Relaxed structures: KO8

In KO8, every O atom was replaced by S or Se. Each began in the structure of KO8, and the atoms and the lattice relaxed within its symmetry.

KO8 (I4mm), relaxed in r2SCAN (our DFT code):
{"group": "I4mm", "cell": {"a": 5.046, "c": 10.699}, "sites": [["K", "2a", 0, 0, 0.0889], ["O", "8c", 0.2182, 0.2182, 0.4109], ["O", "8c", 0.223, 0.223, 0.2965]]}

KO8 (I4mm), relaxed in PBEsol (our DFT code):
{"group": "I4mm", "cell": {"a": 5.107, "c": 10.562}, "sites": [["K", "2a", 0, 0, 0.0859], ["O", "8c", 0.2129, 0.2129, 0.4121], ["O", "8c", 0.2188, 0.2188, 0.296]]}

KO8 (I4mm), relaxed in AM05 (VASP):
{"group": "I4mm", "cell": {"a": 5.316, "c": 10.466}, "sites": [["K", "2a", 0, 0, 0.0795], ["O", "8c", 0.2047, 0.2047, 0.4141], ["O", "8c", 0.2111, 0.2111, 0.2956]]}

KO8 (I4mm), relaxed in mBEEF (VASP):
{"group": "I4mm", "cell": {"a": 5.194, "c": 10.577}, "sites": [["K", "2a", 0, 0, 0.0842], ["O", "8c", 0.2127, 0.2127, 0.4132], ["O", "8c", 0.22, 0.22, 0.2953]]}

KO8 (I4mm), relaxed in r2SCAN+D4 (our DFT code):
{"group": "I4mm", "cell": {"a": 5.015, "c": 10.66}, "sites": [["K", "2a", 0, 0, 0.0895], ["O", "8c", 0.2193, 0.2193, 0.411], ["O", "8c", 0.2246, 0.2246, 0.2962]]}

KO8 (I4mm), relaxed in HISS (our DFT code):
{"group": "I4mm", "cell": {"a": 5.112, "c": 10.616}, "sites": [["K", "2a", 0, 0, 0.0831], ["O", "8c", 0.2068, 0.2068, 0.4108], ["O", "8c", 0.2112, 0.2112, 0.298]]}

KO8 (I4mm), relaxed in HSE06 (our DFT code):
{"group": "I4mm", "cell": {"a": 5.203, "c": 10.607}, "sites": [["K", "2a", 0, 0, 0.082], ["O", "8c", 0.2065, 0.2065, 0.4115], ["O", "8c", 0.2116, 0.2116, 0.2975]]}

KO8 (I4mm), relaxed in LDA (CP2K):
{"group": "I4mm", "cell": {"a": 4.86, "c": 10.416}, "sites": [["K", "2a", 0, 0, 0.9344], ["O", "8c", 0.2208, 0.2208, 0.257], ["O", "8c", 0.2281, 0.2281, 0.1389]]}

KS8 (I4/mmm), relaxed in PBEsol (our DFT code):
{"group": "I4/mmm", "cell": {"a": 7.13, "c": 10.041}, "sites": [["K", "2b", 0, 0, 0.5], ["S", "16m", 0.194, 0.194, 0.0956]]}

KS8 (I4/mmm), relaxed in r2SCAN+D4 (our DFT code):
{"group": "I4/mmm", "cell": {"a": 7.135, "c": 10.172}, "sites": [["K", "2b", 0, 0, 0.5], ["S", "16m", 0.1968, 0.1968, 0.0939]]}

KS8 (I4/mmm), relaxed in HISS (our DFT code):
{"group": "I4/mmm", "cell": {"a": 7.179, "c": 10.834}, "sites": [["K", "2b", 0, 0, 0.5], ["S", "16m", 0.1918, 0.1918, 0.087]]}

KS8 (I4/mmm), relaxed in HSE06 (our DFT code):
{"group": "I4/mmm", "cell": {"a": 7.227, "c": 10.999}, "sites": [["K", "2b", 0, 0, 0.5], ["S", "16m", 0.1918, 0.1918, 0.0865]]}

KS8 (I4/mmm), relaxed in LDA (CP2K):
{"group": "I4/mmm", "cell": {"a": 6.954, "c": 9.691}, "sites": [["K", "2a", 0, 0, 0], ["S", "16m", 0.1976, 0.1976, 0.4011]]}

KSe8 (I4/mmm), relaxed in PBEsol (our DFT code):
{"group": "I4/mmm", "cell": {"a": 7.533, "c": 10.451}, "sites": [["K", "2a", 0, 0, 0], ["Se", "16m", 0.1983, 0.1983, 0.3944]]}

KSe8 (I4/mmm), relaxed in AM05 (VASP):
{"group": "I4/mmm", "cell": {"a": 7.676, "c": 10.879}, "sites": [["K", "2b", 0, 0, 0.5], ["Se", "16m", 0.1956, 0.1956, 0.1012]]}

KSe8 (I4/mmm), relaxed in mBEEF (VASP):
{"group": "I4/mmm", "cell": {"a": 7.669, "c": 11.404}, "sites": [["K", "2b", 0, 0, 0.5], ["Se", "16m", 0.1984, 0.1984, 0.0957]]}

KSe8 (I4/mmm), relaxed in r2SCAN+D4 (our DFT code):
{"group": "I4/mmm", "cell": {"a": 7.514, "c": 10.837}, "sites": [["K", "2b", 0, 0, 0.5], ["Se", "16m", 0.2017, 0.2017, 0.1011]]}

KSe8 (I4/mmm), relaxed in HISS (our DFT code):
{"group": "I4/mmm", "cell": {"a": 7.586, "c": 11.114}, "sites": [["K", "2b", 0, 0, 0.5], ["Se", "16m", 0.1968, 0.1968, 0.0973]]}

KSe8 (I4/mmm), relaxed in HSE06 (our DFT code):
{"group": "I4/mmm", "cell": {"a": 7.632, "c": 11.332}, "sites": [["K", "2b", 0, 0, 0.5], ["Se", "16m", 0.1967, 0.1967, 0.0962]]}

KSe8 (I4/mmm), relaxed in LDA (CP2K):
{"group": "I4/mmm", "cell": {"a": 7.364, "c": 10.252}, "sites": [["K", "2a", 0, 0, 0], ["Se", "16m", 0.2014, 0.2014, 0.3919]]}
